Relaxed structures: Fm-3m RbH(100) on P21/c As2Se3(010)

3 cells of RbH(100) on 1 of As2Se3(010), with [011] along [100]; the film is strained by +2.2% and −4.2% in the plane and +0.2% along its normal. The learned potential PET-MAD placed the film on the substrate, for up to three pairs of terminations. DFT then relaxed up to 6 Å on each side of the interface, with the rest of the substrate held and the rest of the film rigid, and the same atoms of each slab alone.

The interface (20 As, 21 H, 21 Rb and 30 Se atoms), relaxed in r2SCAN+rVV10:
92
Lattice="4.3063 0 0 -0.1093 12.1222 0 0 0 57.6" pbc="T T F"
Se 2.314 10.37 7.018
Se 2.379 4.961 7.173
As 3.853 12.05 7.867
As 3.94 3.297 8.009
Se 0.331 7.639 8.066
Se 2.532 1.573 9.006
As 1.745 9.346 9.101
As 1.745 6.024 9.219
Se 0.171 11.004 9.925
Se 0.216 4.325 10.102
Se 4.123 7.921 12.002
Se 4.177 1.185 12.286
As 2.615 6.195 12.849
As 2.608 2.859 13.067
Se 1.805 10.65 13.114
Se 4.013 4.589 14.074
As 0.4 8.92 14.121
As 0.517 0.134 14.339
Se 1.97 7.246 14.902
Se 2.025 1.86 15.186
Se 2.172 10.262 16.992
Se 2.227 4.877 17.277
As 3.68 11.988 17.84
As 3.797 3.203 18.058
Se 0.184 7.533 18.105
Se 2.391 1.472 19.065
As 1.589 9.264 19.111
As 1.582 5.927 19.33
Se 0.02 10.938 19.893
Se 0.074 4.201 20.177
Se 4.123 7.921 21.984
Se 4.177 1.185 22.268
As 2.615 6.195 22.831
As 2.608 2.859 23.049
Se 1.805 10.65 23.096
Se 4.013 4.589 24.056
As 0.4 8.92 24.102
As 0.517 0.134 24.321
Se 1.97 7.246 24.884
Se 2.025 1.86 25.168
Se 2.343 10.289 27.158
Se 2.405 4.93 27.298
As 3.876 12.025 27.909
As 3.985 3.24 28.006
Se 0.332 7.596 28.268
Se 2.592 1.534 29.089
As 1.737 9.31 29.29
As 1.763 5.94 29.384
Se 0.198 10.997 30.036
Se 0.256 4.242 30.158
H 0.859 9.636 32.22
Rb 3.101 7.639 32.283
H 0.841 5.639 32.418
Rb 2.586 11.883 32.631
Rb 2.663 3.462 32.747
H 0.553 1.587 32.988
H 2.838 7.659 35.429
Rb 0.652 9.661 35.525
H 2.827 3.647 35.648
Rb 0.685 5.643 35.553
H 2.759 11.639 35.596
Rb 0.67 1.578 35.752
H 0.707 1.592 38.59
Rb 2.842 3.613 38.59
H 0.67 5.633 38.59
Rb 2.805 7.653 38.59
H 0.634 9.674 38.59
Rb 2.769 11.694 38.59
Rb 0.707 1.592 41.576
H 2.842 3.613 41.576
Rb 0.67 5.633 41.576
H 2.805 7.653 41.576
Rb 0.634 9.674 41.576
H 2.769 11.694 41.576
H 0.707 1.592 44.563
Rb 2.842 3.613 44.563
H 0.67 5.633 44.563
Rb 2.805 7.653 44.563
H 0.634 9.674 44.563
Rb 2.769 11.694 44.563
Rb 0.717 1.601 47.546
Rb 0.68 5.642 47.546
Rb 0.644 9.682 47.546
H 2.841 3.617 47.559
H 2.804 7.657 47.559
H 2.768 11.698 47.559
H 0.701 1.589 50.456
Rb 2.84 3.611 50.534
H 0.664 5.63 50.456
Rb 2.804 7.652 50.534
H 0.628 9.671 50.456
Rb 2.767 11.693 50.534

The strained slab of Fm-3m RbH(100) alone (21 H and 21 Rb atoms), relaxed in r2SCAN+rVV10:
42
Lattice="4.3063 0 0 -0.1093 12.1222 0 0 0 32" pbc="T T F"
Rb 2.833 3.459 7.044
Rb 2.802 7.503 7.047
H 0.697 1.438 7.128
H 0.658 5.481 7.123
H 0.636 9.521 7.125
Rb 2.769 11.535 7.051
Rb 0.711 1.45 10.047
H 2.84 3.471 10.026
Rb 0.674 5.482 10.049
H 2.814 7.511 10.027
Rb 0.63 9.531 10.041
H 2.76 11.553 10.023
H 0.706 1.442 13.012
Rb 2.841 3.462 13.012
H 0.67 5.482 13.012
Rb 2.805 7.503 13.012
H 0.633 9.523 13.012
Rb 2.768 11.543 13.012
Rb 0.706 1.442 15.999
H 2.841 3.462 15.999
Rb 0.67 5.482 15.999
H 2.805 7.503 15.999
Rb 0.633 9.523 15.999
H 2.768 11.543 15.999
H 0.706 1.442 18.985
Rb 2.841 3.462 18.985
H 0.67 5.482 18.985
Rb 2.805 7.503 18.985
H 0.633 9.523 18.985
Rb 2.768 11.543 18.985
Rb 0.716 1.45 21.968
H 2.84 3.466 21.981
Rb 0.679 5.491 21.968
H 2.803 7.507 21.981
Rb 0.643 9.532 21.968
H 2.767 11.547 21.981
H 0.7 1.438 24.879
H 0.664 5.479 24.879
H 0.627 9.52 24.879
Rb 2.84 3.461 24.956
Rb 2.803 7.502 24.956
Rb 2.767 11.542 24.956
